Relaxed structures: BaSr2RhO5

Films of BaSr2RhO5 with (100) faces were cut to different thicknesses. Each has the bulk's composition, and bare surfaces. Indices refer to the conventional cell of the ordered crystal (Immm). The in-plane lattice was held at the bulk's, and all atoms relaxed.

The (100) surface of BaSr2RhO5 (Immm), 3.8 Å film, spin-polarized, relaxed in r2SCAN:
18
Lattice="5.9867 0 0 0 11.8141 0 0 0 14.8966" pbc="T T F"
O 0 5.907 5.888
Sr 0 3.172 6.396
Sr 0 8.643 6.396
Ba 2.993 5.907 6.527
Rh 2.993 0 7.046
O 1.605 1.442 7.005
O 4.382 1.442 7.005
O 1.605 10.372 7.005
O 4.382 10.372 7.005
O 1.388 4.465 7.892
O 4.598 4.465 7.892
Rh 0 5.907 7.851
O 1.388 7.349 7.892
O 4.598 7.349 7.892
Ba 0 0 8.37
Sr 2.993 2.736 8.5
Sr 2.993 9.079 8.5
O 2.993 0 9.008

The (100) surface of BaSr2RhO5 (Immm), 3.8 Å film, spin-polarized, relaxed in PBEsol:
18
Lattice="5.9351 0 0 0 11.7482 0 0 0 14.8966" pbc="T T F"
O 0 5.874 5.869
Sr 0 3.132 6.407
Sr 0 8.616 6.407
Ba 2.968 5.874 6.53
O 1.585 1.439 7.024
O 4.35 1.439 7.024
O 1.585 10.309 7.024
O 4.35 10.309 7.024
Rh 2.968 0 7.109
Rh 0 5.874 7.788
O 1.382 4.435 7.873
O 4.553 4.435 7.873
O 1.382 7.313 7.873
O 4.553 7.313 7.873
Ba 0 0 8.367
Sr 2.968 2.742 8.489
Sr 2.968 9.006 8.489
O 2.968 0 9.028

The (100) surface of BaSr2RhO5 (Immm), 5.7 Å film, spin-polarized, relaxed in r2SCAN:
27
Lattice="5.9867 0 0 0 11.8141 0 0 0 16.7932" pbc="T T F"
O 0 5.907 6.276
Rh 2.993 0 6.393
O 1.641 1.437 6.509
O 4.346 1.437 6.509
Sr 0 3.305 6.488
Sr 0 8.509 6.488
O 1.641 10.377 6.509
O 4.346 10.377 6.509
Ba 2.993 5.907 6.75
Ba 0 0 8.397
O 2.993 0 8.397
Sr 2.993 2.412 8.397
O 1.441 4.374 8.397
O 4.546 4.374 8.397
Rh 0 5.907 8.397
O 1.441 7.44 8.397
O 4.546 7.44 8.397
Sr 2.993 9.403 8.397
Ba 2.993 5.907 10.043
O 1.641 1.437 10.284
O 4.346 1.437 10.284
Sr 0 3.305 10.305
Sr 0 8.509 10.305
O 1.641 10.377 10.284
O 4.346 10.377 10.284
Rh 2.993 0 10.4
O 0 5.907 10.517

The (100) surface of BaSr2RhO5 (Immm), 5.7 Å film, spin-polarized, relaxed in PBEsol:
27
Lattice="5.9351 0 0 0 11.7482 0 0 0 16.7932" pbc="T T F"
O 0 5.874 6.305
Rh 2.968 0 6.414
O 1.617 1.438 6.525
O 4.318 1.438 6.525
Sr 0 3.273 6.499
Sr 0 8.476 6.499
O 1.617 10.311 6.525
O 4.318 10.311 6.525
Ba 2.968 5.874 6.771
Ba 0 0 8.397
O 2.968 0 8.397
Sr 2.968 2.396 8.397
O 1.428 4.36 8.397
O 4.507 4.36 8.397
Rh 0 5.874 8.397
O 1.428 7.388 8.397
O 4.507 7.388 8.397
Sr 2.968 9.352 8.397
Ba 2.968 5.874 10.022
O 1.617 1.438 10.268
O 4.318 1.438 10.268
Sr 0 3.273 10.294
Sr 0 8.476 10.294
O 1.617 10.311 10.268
O 4.318 10.311 10.268
Rh 2.968 0 10.379
O 0 5.874 10.488

The (100) surface of BaSr2RhO5 (Immm), 7.6 Å film, spin-polarized, relaxed in r2SCAN:
36
Lattice="5.9867 0 0 0 11.8141 0 0 0 18.6897" pbc="T T F"
O 0 5.907 6.146
Sr 0 3.244 6.396
Sr 0 8.57 6.396
Rh 2.993 0 6.668
O 1.612 1.441 6.669
O 4.374 1.441 6.669
O 1.612 10.373 6.669
O 4.374 10.373 6.669
Ba 2.993 5.907 6.793
O 1.395 4.368 8.145
O 4.592 4.368 8.145
Rh 0 5.907 8.099
O 1.395 7.446 8.145
O 4.592 7.446 8.145
Ba 0 0 8.166
Sr 2.993 2.482 8.472
Sr 2.993 9.332 8.472
O 2.993 0 8.562
O 0 5.907 10.128
Sr 0 3.425 10.218
Sr 0 8.389 10.218
O 1.599 1.539 10.545
O 4.388 1.539 10.545
Ba 2.993 5.907 10.523
O 1.599 10.275 10.545
O 4.388 10.275 10.545
Rh 2.993 0 10.591
Ba 0 0 11.897
O 1.381 4.466 12.021
O 4.606 4.466 12.021
Rh 0 5.907 12.022
O 1.381 7.348 12.021
O 4.606 7.348 12.021
Sr 2.993 2.663 12.293
Sr 2.993 9.151 12.293
O 2.993 0 12.544

The (100) surface of BaSr2RhO5 (Immm), 7.6 Å film, spin-polarized, relaxed in PBEsol:
36
Lattice="5.9351 0 0 0 11.7482 0 0 0 18.6897" pbc="T T F"
O 0 5.874 6.173
Sr 0 3.229 6.411
Sr 0 8.519 6.411
Rh 2.968 0 6.719
O 1.595 1.45 6.684
O 4.34 1.45 6.684
O 1.595 10.299 6.684
O 4.34 10.299 6.684
Ba 2.968 5.874 6.836
Ba 0 0 8.132
Rh 0 5.874 8.116
O 1.378 4.341 8.158
O 4.557 4.341 8.158
O 1.378 7.407 8.158
O 4.557 7.407 8.158
Sr 2.968 2.486 8.468
Sr 2.968 9.262 8.468
O 2.968 0 8.579
O 0 5.874 10.111
Sr 0 3.388 10.221
Sr 0 8.36 10.221
O 1.589 1.533 10.532
O 4.346 1.533 10.532
O 1.589 10.215 10.532
O 4.346 10.215 10.532
Rh 2.968 0 10.574
Ba 2.968 5.874 10.557
Ba 0 0 11.854
O 1.372 4.424 12.005
O 4.563 4.424 12.005
Rh 0 5.874 11.971
O 1.372 7.324 12.005
O 4.563 7.324 12.005
Sr 2.968 2.645 12.278
Sr 2.968 9.103 12.278
O 2.968 0 12.517
